Relaxed structures from a DFT study of the aqueous equilibrium [Hf(OH)6]²⁻ + C2H5NO2 ⇌ [Hf(C2H4NO2)(OH)5]²⁻ + H2O; ligand, in any protonation state: glycinate

They can include metastable forms and fragments. Learned potentials proposed many of the starting structures.

A dissolved species (2 C, 9 H, 1 Hf, 1 N and 7 O atoms, charge -2, singlet), relaxed in B3LYP-D4 in a continuum of water:
20
pbc="F F F"
Hf -0.927 0.21 -0.53
N 1.525 -0.008 -0.503
C 2.117 -0.164 0.826
C 1.122 -0.823 1.776
O -0.097 -0.821 1.397
O 1.527 -1.295 2.858
H 1.723 -0.827 -1.082
H 1.924 0.792 -0.994
H 2.341 0.83 1.243
H 3.058 -0.736 0.822
O -2.601 -0.162 0.764
O -0.515 2.004 0.494
O -0.824 -1.756 -1.269
O -2.632 0.708 -1.699
O -0.126 1.103 -2.296
H -2.287 -0.54 1.597
H -0.697 2.031 1.442
H -0.351 -2.429 -0.763
H -3.436 0.493 -1.207
H -0.842 1.39 -2.877

A dissolved species (2 C, 11 H, 1 Hf, 1 N and 8 O atoms, charge -2, singlet), relaxed in B3LYP-D4 in a continuum of water:
23
pbc="F F F"
Hf -1.048 -0.785 -0.334
N 0.661 1.025 -0.639
C 0.936 2.035 0.391
C 1.836 1.56 1.535
O 2.336 0.394 1.486
O 2.046 2.385 2.458
H 0.221 1.497 -1.43
H 1.547 0.657 -0.994
H -0.015 2.375 0.827
H 1.426 2.928 -0.036
O -0.959 -0.288 1.685
O -3.124 -1.198 -0.305
O 1.168 -1.599 0.267
O -0.383 -1.189 -2.288
O -1.984 1.027 -0.962
O -1.186 -2.907 -0.097
H 1.673 -1.836 -0.526
H -0.177 -0.452 -2.878
H -0.319 -3.302 0.067
H -3.257 -2.131 -0.087
H -0.129 -0.254 2.177
H -2.94 0.902 -1.015
H 1.672 -0.843 0.698

A dissolved species (2 C, 9 H, 1 Hf, 1 N and 7 O atoms, charge -2, singlet), relaxed in B3LYP-D4 in a continuum of water:
20
pbc="F F F"
Hf -0.728 -0.035 -0.8
N -0.004 0.442 1.5
C 1.342 -0.027 1.834
C 2.217 -0.049 0.584
O 1.599 0.006 -0.531
O 3.456 -0.143 0.704
H -0.696 0.07 2.151
H -0.058 1.459 1.581
H 1.832 0.57 2.619
H 1.284 -1.065 2.199
O -0.404 2.02 -1.129
O 0.136 -0.676 -2.649
O -0.607 -2.015 -0.093
O -2.385 -0.256 -2.121
O -2.434 0.447 0.389
H 0.488 2.305 -1.364
H -0.831 -2.211 0.827
H 1.098 -0.719 -2.562
H -2.07 -0.533 -2.992
H -3.236 0.41 -0.149

A dissolved species (2 C, 9 H, 1 Hf, 1 N and 7 O atoms, charge -2, singlet), relaxed in B3LYP-D4 in a continuum of water:
20
pbc="F F F"
Hf -0.641 -0.066 -0.824
N 0.07 0.452 1.471
C 1.415 -0.01 1.817
C 2.292 -0.06 0.571
O 1.676 -0.025 -0.547
O 3.53 -0.156 0.695
H -0.625 0.092 2.125
H 0.016 1.471 1.531
H 1.904 0.604 2.59
H 1.356 -1.04 2.206
O -0.287 1.983 -1.189
O 0.233 -0.716 -2.662
O -0.551 -2.034 -0.08
O -2.291 -0.306 -2.151
O -2.358 0.416 0.355
H -1.008 2.587 -0.966
H -0.798 -2.218 0.835
H 1.195 -0.759 -2.57
H -1.971 -0.587 -3.019
H -3.156 0.371 -0.188

A dissolved species (2 C, 9 H, 1 Hf, 1 N and 7 O atoms, charge -2, singlet), relaxed in B3LYP-D4 in a continuum of water:
20
pbc="F F F"
Hf 0.886 -0.217 0.604
N -0.759 1.258 -0.475
C -1.898 0.57 -1.085
C -1.495 -0.835 -1.524
O -0.411 -1.285 -1.025
O -2.234 -1.469 -2.305
H -0.227 1.766 -1.185
H -1.068 1.957 0.2
H -2.695 0.45 -0.333
H -2.333 1.114 -1.938
O 2.577 -0.327 1.889
O 1.337 -2.306 0.714
O 2.053 0.224 -1.091
O 1.094 1.762 1.389
O -0.735 -0.592 1.898
H 1.828 1.795 2.017
H 1.701 0.011 -1.965
H -1.278 0.157 2.176
H 2.901 -1.237 1.922
H 0.756 -2.796 0.117

A dissolved species (2 C, 9 H, 1 Hf, 1 N and 7 O atoms, charge -2, singlet), relaxed in B3LYP-D4 in a continuum of water:
20
pbc="F F F"
Hf 0.472 -0.09 -1.331
N 0.094 -0.702 1.022
C -0.884 0.016 1.856
C -0.421 1.415 2.283
O -1.308 2.175 2.755
O 0.806 1.701 2.183
H -0.176 -1.687 0.978
H 1.001 -0.688 1.496
H -1.833 0.106 1.31
H -1.097 -0.535 2.79
O -1.063 -1.501 -1.672
O 0.99 0.399 -3.268
O -1.093 1.274 -1.169
O 1.798 1.23 -0.444
O 1.825 -1.678 -1.275
H -0.821 -2.437 -1.679
H 0.562 1.154 -3.695
H -2.017 0.996 -1.211
H 1.605 1.447 0.489
H 1.559 -2.596 -1.42

A dissolved species (2 C, 9 H, 1 Hf, 1 N and 7 O atoms, charge -2, singlet), relaxed in B3LYP-D4 in a continuum of water:
20
pbc="F F F"
Hf 0.044 0.865 -1.089
N -0.299 -0.029 1.174
C 0.259 -1.332 1.573
C -0.488 -2.533 0.978
O -1.634 -2.346 0.48
O 0.09 -3.648 1.074
H 0.091 0.693 1.783
H -1.305 -0.031 1.362
H 0.227 -1.463 2.67
H 1.314 -1.385 1.273
O -1.663 -0.251 -1.44
O -1.039 2.487 -0.337
O 1.277 -0.755 -1.527
O 1.772 1.696 -0.204
O 0.181 1.638 -2.998
H -1.812 -0.984 -0.811
H 2.199 -0.787 -1.24
H -0.611 3.228 0.11
H 1.663 2.467 0.368
H -0.266 2.471 -3.199

A dissolved species (2 C, 9 H, 1 Hf, 1 N and 7 O atoms, charge -2, singlet), relaxed in B3LYP-D4 in a continuum of water:
20
pbc="F F F"
Hf -0.363 0.748 -1.127
N -0.294 -0.092 1.18
C 0.899 -0.777 1.701
C 1.085 -2.196 1.149
O 0.096 -2.765 0.606
O 2.219 -2.717 1.323
H -0.473 0.736 1.753
H -1.107 -0.698 1.315
H 0.856 -0.879 2.801
H 1.794 -0.183 1.467
O -1.037 -1.18 -1.469
O -2.242 1.463 -0.52
O 1.615 0.133 -1.38
O 0.43 2.482 -0.242
O -0.563 1.38 -3.08
H -0.76 -1.834 -0.798
H 2.356 0.647 -1.037
H -3.002 0.873 -0.611
H -0.14 3.02 0.322
H -1.369 1.84 -3.352

A dissolved species (2 C, 9 H, 1 Hf, 1 N and 7 O atoms, charge -2, singlet), relaxed in B3LYP-D4 in a continuum of water:
20
pbc="F F F"
Hf 0.038 1.29 0.576
N -0.045 -0.435 -1.168
C -0.281 -1.848 -0.832
C 0.93 -2.541 -0.194
O 2.062 -1.989 -0.294
O 0.71 -3.654 0.354
H 0.814 -0.368 -1.72
H -0.794 -0.116 -1.787
H -1.137 -1.923 -0.146
H -0.534 -2.439 -1.732
O -2.034 1.377 0.198
O 0.254 2.573 -1.054
O 0.244 2.791 1.979
O -0.396 -0.168 2.007
O 2.027 0.719 0.599
H -2.62 0.731 0.613
H -0.498 2.921 -1.55
H 0.362 3.704 1.682
H -1.304 -0.437 2.194
H 2.2 -0.187 0.277

A dissolved species (2 C, 9 H, 1 Hf, 1 N and 7 O atoms, charge -2, singlet), relaxed in B3LYP-D4 in a continuum of water:
20
pbc="F F F"
Hf 0.788 -1.076 0.493
N -1.198 0.33 0.147
C -1.081 1.726 -0.305
C -0.705 1.865 -1.785
O -0.847 0.861 -2.54
O -0.318 3.005 -2.157
H -1.668 0.319 1.055
H -1.825 -0.169 -0.49
H -0.328 2.245 0.305
H -2.034 2.271 -0.177
O 1.972 0.583 0.046
O 0.675 -0.293 2.442
O 2.348 -2.411 0.697
O 0.483 -1.441 -1.522
O -0.628 -2.487 1.133
H 2.141 1.275 0.699
H 0.002 -0.641 3.042
H 3.241 -2.138 0.447
H -0.011 -0.745 -1.997
H -1.006 -3.078 0.468

A dissolved species with 12 outer waters (2 C, 33 H, 1 Hf, 1 N and 19 O atoms, charge -2, singlet), relaxed in B3LYP-D4 in a continuum of water:
56
pbc="F F F"
Hf -0.12 -0.311 -0.19
N 0.885 -1.163 1.85
C 2.181 -1.82 1.674
C 2.866 -1.299 0.421
O 2.139 -0.657 -0.4
O 4.083 -1.538 0.235
H 0.225 -1.785 2.321
H 0.987 -0.343 2.458
H 2.85 -1.698 2.539
H 2.033 -2.902 1.527
O 0.524 1.585 0.524
O 0.42 0.308 -2.172
O -0.268 -2.339 -0.639
O -1.979 0.128 -1.172
O -1.608 -0.285 1.363
H 1.191 2.024 -0.022
H 0.416 -2.992 -0.439
H 1.375 0.238 -2.308
H -1.845 0.297 -2.114
H -2.48 -0.099 0.989
O -0.474 4.79 -1.153
H -0.846 4.379 -0.333
H -1.13 5.449 -1.423
O -2.007 -3.132 -2.527
H -1.337 -2.906 -1.824
H -2.826 -2.713 -2.184
O -0.462 2.71 -3.113
H -0.448 3.374 -2.393
H -0.127 1.864 -2.716
O -3.479 2.176 -0.341
H -3.706 2.694 -1.128
H -2.928 1.412 -0.684
O 1.154 1.68 3.162
H 0.224 1.662 3.472
H 1.031 1.711 2.178
O -4.001 -1.614 -1.2
H -4.707 -1.2 -1.718
H -3.274 -0.928 -1.158
O -1.404 3.386 1.027
H -2.192 3.002 0.572
H -0.684 2.715 0.858
O 5.132 -0.613 -2.131
H 6.075 -0.827 -2.086
H 4.759 -0.945 -1.277
O -1.696 1.585 3.321
H -1.65 0.847 2.653
H -1.716 2.376 2.749
O -1.862 -2.394 2.968
H -1.819 -1.59 2.374
H -1.983 -2.034 3.859
O 5.541 -2.99 2.049
H 6.359 -3.215 1.582
H 5.014 -2.469 1.394
O -0.806 -1.131 -4.157
H -1.264 -1.845 -3.661
H -0.335 -0.614 -3.454

A dissolved species with 12 outer waters (2 C, 33 H, 1 Hf, 1 N and 19 O atoms, charge -2, singlet), relaxed in B3LYP-D4 in a continuum of water:
56
pbc="F F F"
Hf -0.333 -0.695 0.004
N 0.692 -0.679 2.21
C 2.09 -1.114 2.242
C 2.748 -0.846 0.899
O 1.973 -0.594 -0.075
O 3.998 -0.906 0.798
H 0.128 -1.235 2.856
H 0.622 0.293 2.528
H 2.674 -0.636 3.043
H 2.137 -2.202 2.408
O -0.151 1.405 0.094
O 0.277 -0.831 -2.057
O -0.11 -2.765 0.226
O -2.158 -0.758 -1.095
O -1.888 -0.586 1.491
H 0.282 1.901 -0.629
H -0.092 -3.189 1.094
H 1.244 -0.845 -2.109
H -2.018 -0.882 -2.043
H -2.753 -0.659 1.065
O 4.989 -0.604 -1.746
H 5.946 -0.723 -1.659
H 4.638 -0.709 -0.827
O -0.64 -2.606 -3.824
H -0.297 -1.92 -3.179
H -1.443 -2.216 -4.199
O 0.391 2.425 2.546
H 0.284 2.128 1.603
H -0.505 2.259 2.906
O 0.696 3.083 -2.096
H 0.284 2.451 -2.731
H -0.021 3.722 -1.885
O -2.393 2.859 0.325
H -3.076 2.295 -0.111
H -1.562 2.306 0.253
O -2.345 1.663 2.928
H -2.152 0.798 2.474
H -2.526 2.25 2.164
O -1.096 -4.417 -1.698
H -1.002 -3.856 -2.497
H -0.745 -3.841 -0.969
O -1.423 4.78 -1.345
H -1.869 4.12 -0.753
H -2.041 4.919 -2.078
O -1.768 -2.329 3.496
H -1.873 -1.675 2.745
H -2.111 -1.868 4.275
O -4.092 1.022 -0.841
H -4.384 1.251 -1.735
H -3.37 0.33 -0.967
O 5.56 -1.524 2.965
H 4.996 -1.302 2.184
H 6.428 -1.734 2.59
O -0.513 1.14 -3.659
H -0.218 0.377 -3.079
H -0.11 0.972 -4.523

A dissolved species with 12 outer waters (2 C, 33 H, 1 Hf, 1 N and 19 O atoms, charge -2, singlet), relaxed in B3LYP-D4 in a continuum of water:
56
pbc="F F F"
Hf 0.525 1.193 -0.096
N 0.795 0.304 2.15
C 1.414 -1.016 2.356
C 0.577 -2.185 1.84
O -0.667 -2.012 1.659
O 1.184 -3.273 1.67
H 1.368 1.002 2.628
H -0.11 0.331 2.627
H 1.59 -1.213 3.429
H 2.391 -1.039 1.857
O -1.346 0.259 0.114
O -0.142 2.885 1.01
O 1.309 -0.551 -0.886
O 2.472 1.859 0.234
O 0.178 2.136 -1.906
H -1.267 -0.577 0.616
H 2.276 -0.653 -0.863
H -1.001 2.78 1.455
H 2.627 2.444 0.994
H 0.011 3.095 -1.843
O -2.042 -2.848 -2.467
H -1.175 -2.437 -2.691
H -1.942 -3.224 -1.558
O -0.334 4.829 -0.856
H 0.491 5.336 -0.824
H -0.263 4.177 -0.105
O -1.965 -3.835 0.096
H -1.359 -4.6 0.206
H -1.54 -3.151 0.673
O -2.703 1.636 1.953
H -2.272 1.139 1.198
H -3.591 1.863 1.641
O -3.134 -0.353 -1.834
H -2.509 -0.104 -1.102
H -2.857 -1.27 -2.069
O 4.187 -0.097 -0.353
H 3.629 0.695 -0.107
H 4.682 0.18 -1.138
O -1.417 0.835 -3.696
H -2.124 0.466 -3.117
H -0.865 1.372 -3.071
O -2.363 -0.722 3.499
H -2.563 0.121 3.039
H -1.769 -1.192 2.874
O 1.894 3.631 2.585
H 1.084 3.419 2.041
H 2.047 4.578 2.45
O 0.141 -5.578 0.728
H 0.513 -4.741 1.119
H -0.052 -6.146 1.488
O 2.095 1.342 -3.718
H 1.869 0.403 -3.81
H 1.428 1.677 -3.069
O 0.244 -1.41 -3.213
H 0.655 -1.119 -2.353
H -0.307 -0.64 -3.481

A dissolved species with 12 outer waters (2 C, 33 H, 1 Hf, 1 N and 19 O atoms, charge -2, singlet), relaxed in B3LYP-D4 in a continuum of water:
56
pbc="F F F"
Hf 0.19 1.147 -0.475
N -0.79 0.623 1.67
C -0.356 -0.571 2.41
C -0.764 -1.873 1.725
O -1.804 -1.868 1.015
O -0.042 -2.891 1.952
H -0.619 1.448 2.254
H -1.805 0.592 1.536
H -0.804 -0.604 3.42
H 0.731 -0.544 2.538
O -1.294 -0.074 -1.19
O -1.152 2.793 -0.317
O 1.495 -0.465 -0.377
O 1.538 2.156 0.837
O 0.941 1.876 -2.263
H -1.657 -0.759 -0.599
H 2.24 -0.405 0.243
H -0.876 3.551 0.217
H 2.149 2.718 0.325
H 0.373 2.457 -2.795
O 2.497 0.013 -3.511
H 1.923 0.715 -3.111
H 2.567 -0.646 -2.803
O 3.162 0.356 1.986
H 4.067 0.62 1.764
H 2.575 1.069 1.599
O 2.695 -2.43 2.443
H 2.827 -1.477 2.257
H 1.737 -2.584 2.288
O -2.691 -4.138 -0.201
H -2.414 -3.295 0.242
H -2.134 -4.799 0.262
O 3.076 3.399 -1.396
H 2.849 4.33 -1.534
H 2.324 2.894 -1.795
O -0.781 -5.459 1.407
H -0.048 -5.836 0.897
H -0.502 -4.527 1.602
O -3.618 2.029 0.498
H -2.718 2.337 0.206
H -3.863 2.632 1.214
O -1.615 3.532 -2.85
H -2.187 4.312 -2.892
H -1.485 3.345 -1.878
O -1.004 -3.66 -2.409
H -1.67 -3.854 -1.712
H -0.203 -3.416 -1.888
O 0.403 3.37 2.922
H -0.237 3.997 2.555
H 0.858 2.978 2.124
O 1.167 -3.067 -0.769
H 0.79 -3.318 0.093
H 1.295 -2.078 -0.671
O -2.7 0.95 -3.295
H -2.235 0.515 -2.537
H -2.402 1.882 -3.234
